Relaxed structures from a DFT study of H at the (10-11)[1-210] symmetric tilt grain boundary in hcp Ru

They can include metastable forms and reference structures, such as a clean host or a free molecule. Learned potentials proposed many of the starting structures, and made any amorphous part.

A periodic cell (1 H and 139 Ru atoms), relaxed in r2SCAN with the first 20 atoms held:
140
Lattice="6.7603 -4.8633 0 6.7603 4.8633 0 0 0 28.8611" pbc="T T T"
Ru 6.084 -2.667 0
Ru 8.788 -2.667 0
Ru 2.028 -0.428 0
Ru 4.732 -0.428 0
Ru 7.436 -0.428 0
Ru 10.14 -0.428 0
Ru 12.844 -0.428 0
Ru 4.732 2.196 0
Ru 7.436 2.196 0
Ru 10.14 2.196 0
Ru 7.436 -4.095 1.885
Ru 3.38 0.768 1.885
Ru 6.084 0.768 1.885
Ru 8.788 0.768 1.885
Ru 11.492 0.768 1.885
Ru 7.436 -4.095 26.977
Ru 3.38 0.768 26.977
Ru 6.084 0.768 26.977
Ru 8.788 0.768 26.977
Ru 11.492 0.768 26.977
Ru 4.731 -1.518 2.282
Ru 7.434 -1.517 2.283
Ru 10.138 -1.518 2.282
Ru 6.082 3.345 2.281
Ru 8.787 3.345 2.281
Ru 6.083 -3.009 3.981
Ru 8.788 -3.009 3.981
Ru 4.731 1.854 3.982
Ru 7.435 1.855 3.984
Ru 10.14 1.854 3.982
Ru 0.675 -0.39 4.304
Ru 3.378 -0.392 4.303
Ru 6.083 -0.392 4.303
Ru 8.787 -0.392 4.303
Ru 11.492 -0.392 4.303
Ru 4.73 -1.879 6.029
Ru 7.434 -1.88 6.028
Ru 10.14 -1.88 6.029
Ru 6.083 2.984 6.025
Ru 8.787 2.984 6.025
Ru 6.079 -4.122 6.372
Ru 2.028 0.742 6.372
Ru 4.73 0.742 6.376
Ru 7.433 0.741 6.377
Ru 10.137 0.742 6.375
Ru 3.379 -0.753 8.086
Ru 6.081 -0.755 8.081
Ru 8.788 -0.756 8.081
Ru 11.49 -0.753 8.086
Ru 7.434 4.114 8.075
Ru 4.73 -2.995 8.428
Ru 7.433 -2.998 8.433
Ru 3.376 1.868 8.428
Ru 6.083 1.868 8.425
Ru 8.784 1.868 8.425
Ru 4.73 0.379 10.147
Ru 7.433 0.376 10.144
Ru 10.136 0.379 10.148
Ru 2.018 0.382 10.153
Ru 12.848 0.383 10.153
Ru 3.36 -1.855 10.492
Ru 6.085 -1.874 10.477
Ru 8.78 -1.874 10.477
Ru 4.746 3.008 10.491
Ru 7.433 2.99 10.47
Ru 4.734 -3.366 12.163
Ru 7.434 -3.375 12.225
Ru 3.372 1.497 12.164
Ru 6.084 1.503 12.164
Ru 8.783 1.502 12.164
Ru 4.728 -0.769 12.54
Ru 10.137 -0.769 12.541
Ru 2.023 -0.781 12.56
Ru 7.432 -0.787 12.573
Ru 6.081 4.084 12.558
H 7.431 -3.447 14.071
Ru 3.365 -2.19 14.432
Ru 6.105 -2.21 14.449
Ru 8.76 -2.212 14.449
Ru 3.365 0.417 14.433
Ru 6.057 0.423 14.431
Ru 8.808 0.423 14.431
Ru 11.5 0.417 14.433
Ru 4.74 2.673 14.432
Ru 7.434 2.654 14.428
Ru 2.018 -0.773 16.301
Ru 4.726 -0.77 16.319
Ru 7.431 -0.789 16.293
Ru 10.137 -0.769 16.319
Ru 6.085 4.09 16.302
Ru 7.433 -3.367 16.622
Ru 4.739 -3.365 16.699
Ru 3.367 1.498 16.699
Ru 6.084 1.506 16.698
Ru 8.782 1.506 16.698
Ru 3.361 -1.856 18.37
Ru 6.09 -1.877 18.381
Ru 8.776 -1.877 18.381
Ru 4.744 3.007 18.371
Ru 7.433 2.992 18.393
Ru 2.018 0.38 18.711
Ru 4.732 0.376 18.716
Ru 7.432 0.378 18.718
Ru 10.133 0.377 18.715
Ru 12.847 0.381 18.711
Ru 4.729 -2.996 20.432
Ru 7.433 -3.001 20.429
Ru 3.377 1.868 20.432
Ru 6.083 1.867 20.437
Ru 8.783 1.867 20.437
Ru 3.378 -0.753 20.774
Ru 6.081 -0.756 20.779
Ru 8.787 -0.756 20.78
Ru 11.49 -0.753 20.774
Ru 7.434 4.114 20.789
Ru 6.079 -4.121 22.489
Ru 2.028 0.742 22.489
Ru 4.73 0.742 22.485
Ru 7.434 0.741 22.485
Ru 10.138 0.742 22.485
Ru 4.73 -1.879 22.834
Ru 7.435 -1.879 22.834
Ru 10.14 -1.879 22.833
Ru 6.083 2.984 22.837
Ru 8.787 2.984 22.837
Ru 0.675 -0.389 24.558
Ru 3.379 -0.391 24.559
Ru 6.083 -0.392 24.559
Ru 8.787 -0.392 24.559
Ru 11.491 -0.391 24.559
Ru 6.082 -3.009 24.88
Ru 8.787 -3.009 24.88
Ru 4.731 1.854 24.879
Ru 7.435 1.855 24.877
Ru 10.139 1.854 24.879
Ru 4.731 -1.519 26.58
Ru 7.435 -1.518 26.578
Ru 10.139 -1.519 26.58
Ru 6.082 3.344 26.581
Ru 8.787 3.344 26.581

A slab (1 H and 140 Ru atoms), relaxed in r2SCAN with the first 20 atoms held:
141
Lattice="6.7603 -4.8633 0 6.7603 4.8633 0 0 0 39.89" pbc="T T F"
Ru 7.432 -4.081 17.035
Ru 3.376 0.782 17.035
Ru 6.08 0.782 17.035
Ru 8.784 0.782 17.035
Ru 11.488 0.782 17.035
Ru 6.08 -2.662 18.92
Ru 8.784 -2.662 18.92
Ru 2.024 -0.418 18.92
Ru 4.728 -0.418 18.92
Ru 7.432 -0.418 18.92
Ru 10.136 -0.418 18.92
Ru 12.84 -0.418 18.92
Ru 4.728 2.201 18.92
Ru 7.432 2.201 18.92
Ru 10.136 2.201 18.92
Ru 7.432 -4.086 20.806
Ru 3.376 0.777 20.806
Ru 6.08 0.777 20.806
Ru 8.784 0.777 20.806
Ru 11.488 0.777 20.806
H 6.073 -2.07 5.991
Ru 2.023 -0.71 6.504
Ru 4.716 -0.697 6.492
Ru 7.441 -0.697 6.491
Ru 10.135 -0.71 6.505
Ru 6.079 4.135 6.499
Ru 4.728 -3.384 6.769
Ru 7.429 -3.384 6.77
Ru 3.379 1.493 6.783
Ru 6.078 1.498 6.782
Ru 8.777 1.492 6.782
Ru 3.376 -1.833 8.436
Ru 8.78 -1.833 8.436
Ru 4.723 3.028 8.44
Ru 7.433 3.028 8.44
Ru 6.077 -1.833 8.461
Ru 2.023 0.404 8.765
Ru 4.723 0.404 8.772
Ru 7.431 0.404 8.771
Ru 10.131 0.404 8.765
Ru 12.838 0.399 8.761
Ru 4.727 -2.981 10.512
Ru 7.429 -2.981 10.512
Ru 3.375 1.883 10.515
Ru 6.078 1.882 10.515
Ru 8.781 1.883 10.515
Ru 3.375 -0.736 10.855
Ru 6.079 -0.737 10.854
Ru 8.783 -0.736 10.855
Ru 11.488 -0.735 10.855
Ru 7.431 4.129 10.855
Ru 6.079 -4.104 12.553
Ru 2.024 0.757 12.554
Ru 4.727 0.758 12.553
Ru 7.431 0.758 12.553
Ru 10.134 0.757 12.554
Ru 4.727 -1.863 12.903
Ru 7.431 -1.863 12.903
Ru 10.135 -1.862 12.904
Ru 6.079 3.003 12.903
Ru 8.784 3.002 12.904
Ru 0.671 -0.378 14.626
Ru 3.375 -0.378 14.626
Ru 6.079 -0.378 14.626
Ru 8.783 -0.378 14.626
Ru 11.487 -0.378 14.626
Ru 6.08 -2.995 14.941
Ru 8.784 -2.995 14.942
Ru 4.728 1.869 14.942
Ru 7.431 1.869 14.942
Ru 10.136 1.869 14.942
Ru 4.727 -1.507 16.641
Ru 7.431 -1.507 16.641
Ru 10.135 -1.507 16.642
Ru 6.079 3.357 16.642
Ru 8.783 3.357 16.642
Ru 4.727 -1.509 21.198
Ru 7.432 -1.509 21.198
Ru 10.136 -1.509 21.198
Ru 6.079 3.355 21.198
Ru 8.784 3.355 21.198
Ru 6.08 -2.999 22.897
Ru 8.784 -2.998 22.897
Ru 4.728 1.865 22.897
Ru 7.432 1.865 22.897
Ru 10.136 1.865 22.897
Ru 0.671 -0.382 23.218
Ru 3.376 -0.382 23.218
Ru 6.08 -0.382 23.218
Ru 8.784 -0.382 23.218
Ru 11.488 -0.382 23.218
Ru 4.728 -1.868 24.939
Ru 7.432 -1.868 24.939
Ru 10.136 -1.868 24.939
Ru 6.08 2.995 24.939
Ru 8.784 2.995 24.939
Ru 6.079 -4.112 25.283
Ru 2.023 0.752 25.283
Ru 4.727 0.752 25.283
Ru 7.431 0.752 25.283
Ru 10.135 0.752 25.283
Ru 3.375 -0.74 26.991
Ru 6.079 -0.74 26.991
Ru 8.784 -0.74 26.991
Ru 11.488 -0.74 26.991
Ru 7.431 4.123 26.991
Ru 4.727 -2.986 27.336
Ru 7.431 -2.986 27.336
Ru 3.375 1.878 27.336
Ru 6.079 1.878 27.336
Ru 8.783 1.878 27.336
Ru 2.023 0.384 29.039
Ru 4.728 0.384 29.039
Ru 7.432 0.384 29.039
Ru 10.136 0.384 29.039
Ru 12.84 0.384 29.039
Ru 3.375 -1.86 29.379
Ru 6.079 -1.86 29.379
Ru 8.783 -1.86 29.379
Ru 4.727 3.003 29.379
Ru 7.431 3.003 29.379
Ru 4.726 -3.341 31.128
Ru 7.43 -3.341 31.128
Ru 3.374 1.522 31.128
Ru 6.078 1.522 31.128
Ru 8.782 1.522 31.128
Ru 2.022 -0.715 31.452
Ru 4.726 -0.715 31.452
Ru 7.431 -0.715 31.452
Ru 10.135 -0.715 31.452
Ru 6.078 4.148 31.452
Ru 3.375 -2.25 33.11
Ru 6.079 -2.25 33.11
Ru 8.783 -2.25 33.11
Ru 4.727 2.613 33.11
Ru 7.431 2.613 33.11
Ru 0.671 0.406 33.39
Ru 3.375 0.406 33.39
Ru 6.079 0.406 33.39
Ru 8.783 0.406 33.39
Ru 11.487 0.406 33.39

A slab (1 H and 140 Ru atoms), relaxed in r2SCAN with the first 20 atoms held:
141
Lattice="6.7603 -4.8633 0 6.7603 4.8633 0 0 0 39.89" pbc="T T F"
Ru 7.432 -4.081 17.035
Ru 3.376 0.782 17.035
Ru 6.08 0.782 17.035
Ru 8.784 0.782 17.035
Ru 11.488 0.782 17.035
Ru 6.08 -2.662 18.92
Ru 8.784 -2.662 18.92
Ru 2.024 -0.418 18.92
Ru 4.728 -0.418 18.92
Ru 7.432 -0.418 18.92
Ru 10.136 -0.418 18.92
Ru 12.84 -0.418 18.92
Ru 4.728 2.201 18.92
Ru 7.432 2.201 18.92
Ru 10.136 2.201 18.92
Ru 7.432 -4.086 20.806
Ru 3.376 0.777 20.806
Ru 6.08 0.777 20.806
Ru 8.784 0.777 20.806
Ru 11.488 0.777 20.806
Ru 2.024 -0.717 6.502
Ru 4.728 -0.717 6.502
Ru 7.433 -0.717 6.502
Ru 10.137 -0.717 6.502
Ru 6.08 4.147 6.502
Ru 4.727 -3.374 6.782
Ru 7.431 -3.374 6.782
Ru 3.375 1.489 6.781
Ru 6.079 1.489 6.782
Ru 8.784 1.489 6.782
Ru 3.375 -1.839 8.438
Ru 6.079 -1.839 8.438
Ru 8.783 -1.839 8.438
Ru 4.727 3.024 8.438
Ru 7.431 3.024 8.438
Ru 2.022 0.398 8.763
Ru 4.726 0.398 8.763
Ru 7.43 0.398 8.763
Ru 10.135 0.398 8.763
Ru 12.839 0.398 8.763
Ru 4.727 -2.984 10.514
Ru 7.431 -2.984 10.514
Ru 3.375 1.88 10.514
Ru 6.079 1.879 10.514
Ru 8.783 1.879 10.514
Ru 3.376 -0.74 10.853
Ru 6.08 -0.74 10.853
Ru 8.784 -0.74 10.853
Ru 11.488 -0.74 10.853
Ru 7.432 4.123 10.853
Ru 6.08 -4.108 12.552
Ru 2.024 0.755 12.552
Ru 4.728 0.755 12.552
Ru 7.432 0.756 12.552
Ru 10.136 0.756 12.552
Ru 4.728 -1.864 12.903
Ru 7.432 -1.864 12.903
Ru 10.136 -1.864 12.903
Ru 6.08 2.999 12.903
Ru 8.784 2.999 12.903
Ru 0.672 -0.38 14.625
Ru 3.376 -0.38 14.625
Ru 6.08 -0.38 14.625
Ru 8.784 -0.38 14.625
Ru 11.488 -0.38 14.625
Ru 6.08 -2.996 14.941
Ru 8.784 -2.996 14.941
Ru 4.728 1.867 14.941
Ru 7.432 1.867 14.941
Ru 10.136 1.867 14.941
Ru 4.727 -1.507 16.642
Ru 7.432 -1.507 16.641
Ru 10.136 -1.507 16.641
Ru 6.079 3.356 16.642
Ru 8.783 3.356 16.641
Ru 4.727 -1.508 21.198
Ru 7.431 -1.508 21.198
Ru 10.135 -1.508 21.198
Ru 6.079 3.355 21.198
Ru 8.783 3.355 21.198
Ru 6.08 -2.998 22.897
Ru 8.784 -2.998 22.898
Ru 4.728 1.866 22.897
Ru 7.432 1.866 22.897
Ru 10.136 1.866 22.898
Ru 0.671 -0.381 23.218
Ru 3.375 -0.381 23.218
Ru 6.079 -0.381 23.218
Ru 8.783 -0.381 23.218
Ru 11.488 -0.381 23.218
Ru 4.727 -1.867 24.939
Ru 7.431 -1.867 24.939
Ru 10.136 -1.867 24.939
Ru 6.079 2.996 24.939
Ru 8.783 2.997 24.939
Ru 6.079 -4.111 25.283
Ru 2.022 0.753 25.284
Ru 4.727 0.753 25.284
Ru 7.43 0.753 25.284
Ru 10.135 0.753 25.284
Ru 3.375 -0.738 26.992
Ru 6.079 -0.738 26.994
Ru 8.783 -0.738 26.992
Ru 11.487 -0.738 26.993
Ru 7.43 4.125 26.993
Ru 4.726 -2.984 27.338
Ru 7.43 -2.984 27.338
Ru 3.374 1.88 27.337
Ru 6.078 1.88 27.336
Ru 8.783 1.88 27.337
Ru 2.021 0.386 29.04
Ru 4.727 0.386 29.037
Ru 7.43 0.386 29.037
Ru 10.136 0.386 29.04
Ru 12.839 0.386 29.044
Ru 3.378 -1.858 29.376
Ru 6.078 -1.861 29.384
Ru 8.778 -1.859 29.376
Ru 4.725 3.007 29.381
Ru 7.43 3.008 29.382
Ru 4.723 -3.335 31.139
Ru 7.43 -3.335 31.139
Ru 3.373 1.528 31.129
Ru 6.077 1.523 31.127
Ru 8.781 1.528 31.128
Ru 2.02 -0.711 31.449
Ru 4.722 -0.711 31.448
Ru 7.433 -0.711 31.448
Ru 10.135 -0.711 31.45
Ru 6.077 4.15 31.462
Ru 3.357 -2.243 33.111
Ru 6.078 -2.225 33.119
Ru 8.797 -2.244 33.111
Ru 4.725 2.614 33.105
Ru 7.431 2.613 33.107
Ru 0.704 0.397 33.407
Ru 3.376 0.409 33.387
Ru 6.078 0.415 33.388
Ru 8.779 0.41 33.387
Ru 11.45 0.396 33.407
H 6.078 -3.577 34.377

A slab (1 H and 140 Ru atoms), relaxed in r2SCAN with the first 20 atoms held:
141
Lattice="6.7603 -4.8633 0 6.7603 4.8633 0 0 0 39.89" pbc="T T F"
Ru 7.432 -4.081 17.035
Ru 3.376 0.782 17.035
Ru 6.08 0.782 17.035
Ru 8.784 0.782 17.035
Ru 11.488 0.782 17.035
Ru 6.08 -2.662 18.92
Ru 8.784 -2.662 18.92
Ru 2.024 -0.418 18.92
Ru 4.728 -0.418 18.92
Ru 7.432 -0.418 18.92
Ru 10.136 -0.418 18.92
Ru 12.84 -0.418 18.92
Ru 4.728 2.201 18.92
Ru 7.432 2.201 18.92
Ru 10.136 2.201 18.92
Ru 7.432 -4.086 20.806
Ru 3.376 0.777 20.806
Ru 6.08 0.777 20.806
Ru 8.784 0.777 20.806
Ru 11.488 0.777 20.806
H 2.024 0.933 5.577
Ru 2.027 -0.738 6.485
Ru 4.751 -0.716 6.51
Ru 7.439 -0.699 6.506
Ru 10.133 -0.699 6.506
Ru 6.061 4.147 6.51
Ru 4.727 -3.361 6.787
Ru 7.425 -3.361 6.767
Ru 3.385 1.503 6.766
Ru 6.085 1.502 6.788
Ru 8.785 1.498 6.792
Ru 3.38 -1.838 8.444
Ru 6.078 -1.832 8.438
Ru 8.785 -1.838 8.44
Ru 4.733 3.031 8.438
Ru 7.43 3.026 8.444
Ru 2.025 0.402 8.753
Ru 4.732 0.411 8.772
Ru 7.431 0.402 8.768
Ru 10.138 0.402 8.768
Ru 12.837 0.411 8.772
Ru 4.73 -2.978 10.519
Ru 7.437 -2.983 10.513
Ru 3.373 1.88 10.514
Ru 6.081 1.885 10.519
Ru 8.785 1.886 10.516
Ru 3.378 -0.735 10.851
Ru 6.082 -0.735 10.857
Ru 8.786 -0.736 10.854
Ru 11.49 -0.735 10.857
Ru 7.434 4.128 10.851
Ru 6.082 -4.104 12.553
Ru 2.025 0.759 12.553
Ru 4.729 0.76 12.553
Ru 7.434 0.759 12.554
Ru 10.137 0.759 12.554
Ru 4.729 -1.861 12.905
Ru 7.434 -1.861 12.903
Ru 10.137 -1.861 12.903
Ru 6.081 3.002 12.905
Ru 8.785 3.001 12.904
Ru 0.673 -0.378 14.626
Ru 3.376 -0.378 14.626
Ru 6.081 -0.377 14.626
Ru 8.785 -0.377 14.626
Ru 11.489 -0.377 14.626
Ru 6.081 -2.993 14.942
Ru 8.785 -2.993 14.943
Ru 4.729 1.87 14.942
Ru 7.433 1.869 14.942
Ru 10.137 1.869 14.942
Ru 4.728 -1.506 16.642
Ru 7.432 -1.507 16.642
Ru 10.136 -1.507 16.642
Ru 6.08 3.357 16.642
Ru 8.784 3.357 16.642
Ru 4.726 -1.507 21.197
Ru 7.43 -1.507 21.198
Ru 10.134 -1.507 21.198
Ru 6.078 3.357 21.197
Ru 8.782 3.356 21.198
Ru 6.078 -2.994 22.896
Ru 8.782 -2.994 22.896
Ru 4.726 1.87 22.896
Ru 7.43 1.87 22.896
Ru 10.134 1.87 22.896
Ru 0.669 -0.376 23.217
Ru 3.373 -0.376 23.217
Ru 6.077 -0.376 23.217
Ru 8.781 -0.376 23.217
Ru 11.485 -0.376 23.217
Ru 4.724 -1.86 24.938
Ru 7.428 -1.86 24.938
Ru 10.132 -1.86 24.938
Ru 6.076 3.003 24.938
Ru 8.78 3.003 24.938
Ru 6.075 -4.103 25.282
Ru 2.019 0.76 25.282
Ru 4.723 0.76 25.282
Ru 7.427 0.76 25.282
Ru 10.131 0.76 25.282
Ru 3.37 -0.729 26.99
Ru 6.074 -0.729 26.99
Ru 8.779 -0.729 26.99
Ru 11.483 -0.729 26.99
Ru 7.426 4.135 26.99
Ru 4.722 -2.974 27.334
Ru 7.426 -2.974 27.334
Ru 3.37 1.889 27.334
Ru 6.074 1.889 27.334
Ru 8.778 1.889 27.334
Ru 2.017 0.398 29.037
Ru 4.721 0.397 29.037
Ru 7.426 0.398 29.037
Ru 10.13 0.398 29.037
Ru 12.834 0.398 29.037
Ru 3.368 -1.846 29.378
Ru 6.072 -1.846 29.378
Ru 8.776 -1.846 29.378
Ru 4.72 3.018 29.378
Ru 7.424 3.018 29.378
Ru 4.719 -3.325 31.127
Ru 7.423 -3.325 31.127
Ru 3.367 1.538 31.127
Ru 6.071 1.538 31.127
Ru 8.775 1.538 31.127
Ru 2.015 -0.699 31.451
Ru 4.719 -0.699 31.451
Ru 7.423 -0.699 31.451
Ru 10.128 -0.699 31.451
Ru 6.071 4.165 31.451
Ru 3.367 -2.233 33.108
Ru 6.071 -2.233 33.108
Ru 8.775 -2.233 33.108
Ru 4.719 2.63 33.108
Ru 7.423 2.63 33.108
Ru 0.663 0.423 33.388
Ru 3.368 0.423 33.388
Ru 6.072 0.423 33.388
Ru 8.776 0.423 33.388
Ru 11.48 0.423 33.388

A slab (1 H and 140 Ru atoms), relaxed in r2SCAN with the first 20 atoms held:
141
Lattice="6.7603 -4.8633 0 6.7603 4.8633 0 0 0 39.89" pbc="T T F"
Ru 7.432 -4.081 17.035
Ru 3.376 0.782 17.035
Ru 6.08 0.782 17.035
Ru 8.784 0.782 17.035
Ru 11.488 0.782 17.035
Ru 6.08 -2.662 18.92
Ru 8.784 -2.662 18.92
Ru 2.024 -0.418 18.92
Ru 4.728 -0.418 18.92
Ru 7.432 -0.418 18.92
Ru 10.136 -0.418 18.92
Ru 12.84 -0.418 18.92
Ru 4.728 2.201 18.92
Ru 7.432 2.201 18.92
Ru 10.136 2.201 18.92
Ru 7.432 -4.086 20.806
Ru 3.376 0.777 20.806
Ru 6.08 0.777 20.806
Ru 8.784 0.777 20.806
Ru 11.488 0.777 20.806
H 8.781 -2.076 5.989
Ru 2.026 -0.731 6.499
Ru 4.73 -0.712 6.504
Ru 7.423 -0.699 6.492
Ru 10.148 -0.7 6.491
Ru 6.082 4.151 6.504
Ru 4.723 -3.374 6.782
Ru 7.435 -3.387 6.769
Ru 3.375 1.477 6.77
Ru 6.086 1.49 6.783
Ru 8.785 1.495 6.782
Ru 3.379 -1.837 8.44
Ru 6.082 -1.835 8.435
Ru 4.727 3.028 8.436
Ru 7.43 3.026 8.439
Ru 8.784 -1.835 8.461
Ru 2.024 0.398 8.76
Ru 4.729 0.402 8.765
Ru 7.429 0.402 8.771
Ru 10.138 0.402 8.771
Ru 12.838 0.402 8.765
Ru 4.728 -2.982 10.515
Ru 7.433 -2.983 10.512
Ru 3.375 1.881 10.512
Ru 6.081 1.881 10.515
Ru 8.784 1.881 10.514
Ru 3.377 -0.736 10.854
Ru 6.081 -0.737 10.855
Ru 8.785 -0.739 10.854
Ru 11.49 -0.737 10.855
Ru 7.434 4.127 10.854
Ru 6.08 -4.107 12.553
Ru 2.025 0.758 12.553
Ru 4.73 0.756 12.553
Ru 7.433 0.757 12.552
Ru 10.137 0.757 12.552
Ru 4.729 -1.863 12.904
Ru 7.433 -1.864 12.902
Ru 10.137 -1.864 12.902
Ru 6.08 3 12.904
Ru 8.785 3.002 12.903
Ru 0.672 -0.379 14.626
Ru 3.376 -0.379 14.626
Ru 6.081 -0.379 14.626
Ru 8.784 -0.379 14.626
Ru 11.488 -0.379 14.625
Ru 6.081 -2.995 14.942
Ru 8.785 -2.996 14.941
Ru 4.728 1.868 14.942
Ru 7.433 1.868 14.942
Ru 10.136 1.868 14.942
Ru 4.728 -1.507 16.642
Ru 7.432 -1.507 16.641
Ru 10.136 -1.507 16.641
Ru 6.08 3.356 16.642
Ru 8.784 3.356 16.642
Ru 4.727 -1.508 21.198
Ru 7.431 -1.508 21.198
Ru 10.135 -1.508 21.198
Ru 6.079 3.356 21.198
Ru 8.783 3.356 21.198
Ru 6.079 -2.996 22.897
Ru 8.783 -2.996 22.897
Ru 4.727 1.867 22.897
Ru 7.431 1.867 22.897
Ru 10.135 1.867 22.897
Ru 0.67 -0.379 23.218
Ru 3.374 -0.379 23.218
Ru 6.078 -0.379 23.218
Ru 8.782 -0.379 23.218
Ru 11.486 -0.379 23.218
Ru 4.726 -1.864 24.939
Ru 7.43 -1.864 24.939
Ru 10.134 -1.864 24.939
Ru 6.078 2.999 24.939
Ru 8.782 2.999 24.939
Ru 6.077 -4.107 25.283
Ru 2.021 0.756 25.283
Ru 4.725 0.756 25.283
Ru 7.429 0.756 25.283
Ru 10.133 0.756 25.283
Ru 3.373 -0.734 26.992
Ru 6.077 -0.734 26.992
Ru 8.781 -0.734 26.992
Ru 11.485 -0.734 26.992
Ru 7.429 4.129 26.992
Ru 4.725 -2.98 27.336
Ru 7.429 -2.98 27.336
Ru 3.372 1.884 27.336
Ru 6.077 1.884 27.336
Ru 8.781 1.884 27.336
Ru 2.02 0.391 29.039
Ru 4.724 0.391 29.039
Ru 7.429 0.391 29.039
Ru 10.133 0.391 29.039
Ru 12.837 0.391 29.039
Ru 3.371 -1.853 29.38
Ru 6.075 -1.853 29.38
Ru 8.78 -1.853 29.38
Ru 4.723 3.01 29.38
Ru 7.427 3.011 29.38
Ru 4.722 -3.333 31.129
Ru 7.426 -3.333 31.129
Ru 3.37 1.53 31.129
Ru 6.074 1.53 31.129
Ru 8.778 1.53 31.129
Ru 2.019 -0.707 31.453
Ru 4.723 -0.707 31.453
Ru 7.427 -0.707 31.453
Ru 10.131 -0.707 31.453
Ru 6.075 4.157 31.453
Ru 3.371 -2.242 33.111
Ru 6.075 -2.242 33.111
Ru 8.779 -2.242 33.111
Ru 4.723 2.621 33.111
Ru 7.427 2.621 33.111
Ru 0.667 0.415 33.391
Ru 3.371 0.415 33.391
Ru 6.075 0.415 33.391
Ru 8.78 0.415 33.391
Ru 11.484 0.415 33.391

A slab (1 H and 140 Ru atoms), relaxed in r2SCAN with the first 20 atoms held:
141
Lattice="6.7603 -4.8633 0 6.7603 4.8633 0 0 0 39.89" pbc="T T F"
Ru 7.432 -4.081 17.035
Ru 3.376 0.782 17.035
Ru 6.08 0.782 17.035
Ru 8.784 0.782 17.035
Ru 11.488 0.782 17.035
Ru 6.08 -2.662 18.92
Ru 8.784 -2.662 18.92
Ru 2.024 -0.418 18.92
Ru 4.728 -0.418 18.92
Ru 7.432 -0.418 18.92
Ru 10.136 -0.418 18.92
Ru 12.84 -0.418 18.92
Ru 4.728 2.201 18.92
Ru 7.432 2.201 18.92
Ru 10.136 2.201 18.92
Ru 7.432 -4.086 20.806
Ru 3.376 0.777 20.806
Ru 6.08 0.777 20.806
Ru 8.784 0.777 20.806
Ru 11.488 0.777 20.806
Ru 2.024 -0.717 6.503
Ru 4.728 -0.717 6.503
Ru 7.432 -0.717 6.503
Ru 10.136 -0.717 6.503
Ru 6.08 4.147 6.503
Ru 4.727 -3.374 6.783
Ru 7.431 -3.374 6.783
Ru 3.375 1.489 6.783
Ru 6.079 1.489 6.783
Ru 8.783 1.489 6.783
Ru 3.374 -1.839 8.44
Ru 6.079 -1.839 8.44
Ru 8.783 -1.839 8.44
Ru 4.726 3.024 8.44
Ru 7.431 3.024 8.44
Ru 2.022 0.398 8.765
Ru 4.726 0.398 8.765
Ru 7.43 0.398 8.765
Ru 10.134 0.398 8.765
Ru 12.838 0.398 8.765
Ru 4.727 -2.984 10.515
Ru 7.431 -2.984 10.515
Ru 3.375 1.879 10.515
Ru 6.079 1.88 10.515
Ru 8.783 1.88 10.515
Ru 3.375 -0.74 10.854
Ru 6.08 -0.74 10.854
Ru 8.784 -0.74 10.854
Ru 11.488 -0.74 10.854
Ru 7.432 4.123 10.854
Ru 6.08 -4.108 12.553
Ru 2.023 0.755 12.553
Ru 4.727 0.755 12.553
Ru 7.432 0.756 12.553
Ru 10.136 0.756 12.553
Ru 4.727 -1.864 12.904
Ru 7.431 -1.864 12.904
Ru 10.136 -1.864 12.904
Ru 6.079 2.999 12.904
Ru 8.783 2.999 12.904
Ru 0.671 -0.38 14.626
Ru 3.375 -0.38 14.626
Ru 6.08 -0.38 14.626
Ru 8.784 -0.38 14.626
Ru 11.488 -0.38 14.626
Ru 6.08 -2.996 14.942
Ru 8.784 -2.996 14.942
Ru 4.728 1.867 14.942
Ru 7.432 1.867 14.942
Ru 10.136 1.867 14.942
Ru 4.727 -1.507 16.642
Ru 7.431 -1.507 16.642
Ru 10.136 -1.507 16.642
Ru 6.079 3.356 16.642
Ru 8.784 3.356 16.642
Ru 4.728 -1.509 21.198
Ru 7.432 -1.509 21.198
Ru 10.135 -1.508 21.198
Ru 6.079 3.355 21.198
Ru 8.784 3.355 21.198
Ru 6.08 -2.999 22.896
Ru 8.784 -2.999 22.897
Ru 4.728 1.864 22.896
Ru 7.432 1.864 22.897
Ru 10.137 1.864 22.897
Ru 0.672 -0.382 23.218
Ru 3.375 -0.382 23.218
Ru 6.08 -0.382 23.218
Ru 8.784 -0.382 23.218
Ru 11.488 -0.382 23.218
Ru 4.727 -1.869 24.938
Ru 7.432 -1.869 24.939
Ru 10.135 -1.869 24.939
Ru 6.08 2.994 24.938
Ru 8.784 2.995 24.938
Ru 6.079 -4.112 25.283
Ru 2.023 0.751 25.282
Ru 4.727 0.751 25.283
Ru 7.431 0.75 25.283
Ru 10.136 0.75 25.283
Ru 3.376 -0.741 26.99
Ru 6.079 -0.742 26.991
Ru 8.784 -0.741 26.993
Ru 11.488 -0.742 26.991
Ru 7.432 4.122 26.99
Ru 4.728 -2.987 27.335
Ru 7.431 -2.985 27.335
Ru 3.376 1.878 27.335
Ru 6.079 1.877 27.335
Ru 8.784 1.876 27.336
Ru 2.024 0.387 29.033
Ru 4.727 0.384 29.038
Ru 7.431 0.382 29.04
Ru 10.136 0.382 29.04
Ru 12.841 0.384 29.038
Ru 3.374 -1.861 29.379
Ru 6.079 -1.859 29.381
Ru 8.783 -1.862 29.385
Ru 4.727 3.005 29.381
Ru 7.432 3.002 29.379
Ru 4.723 -3.343 31.129
Ru 7.429 -3.346 31.124
Ru 3.375 1.517 31.123
Ru 6.081 1.521 31.129
Ru 8.782 1.528 31.099
Ru 2.023 -0.717 31.447
Ru 4.725 -0.716 31.451
Ru 7.441 -0.715 31.462
Ru 10.124 -0.715 31.462
Ru 6.081 4.148 31.451
Ru 3.378 -2.258 33.112
Ru 6.067 -2.255 33.104
Ru 8.784 -2.271 33.149
Ru 4.739 2.608 33.103
Ru 7.428 2.605 33.112
Ru 0.667 0.4 33.384
Ru 3.38 0.4 33.384
Ru 6.068 0.407 33.391
Ru 8.783 0.437 33.433
Ru 11.5 0.407 33.391
H 8.793 -1.04 34.433
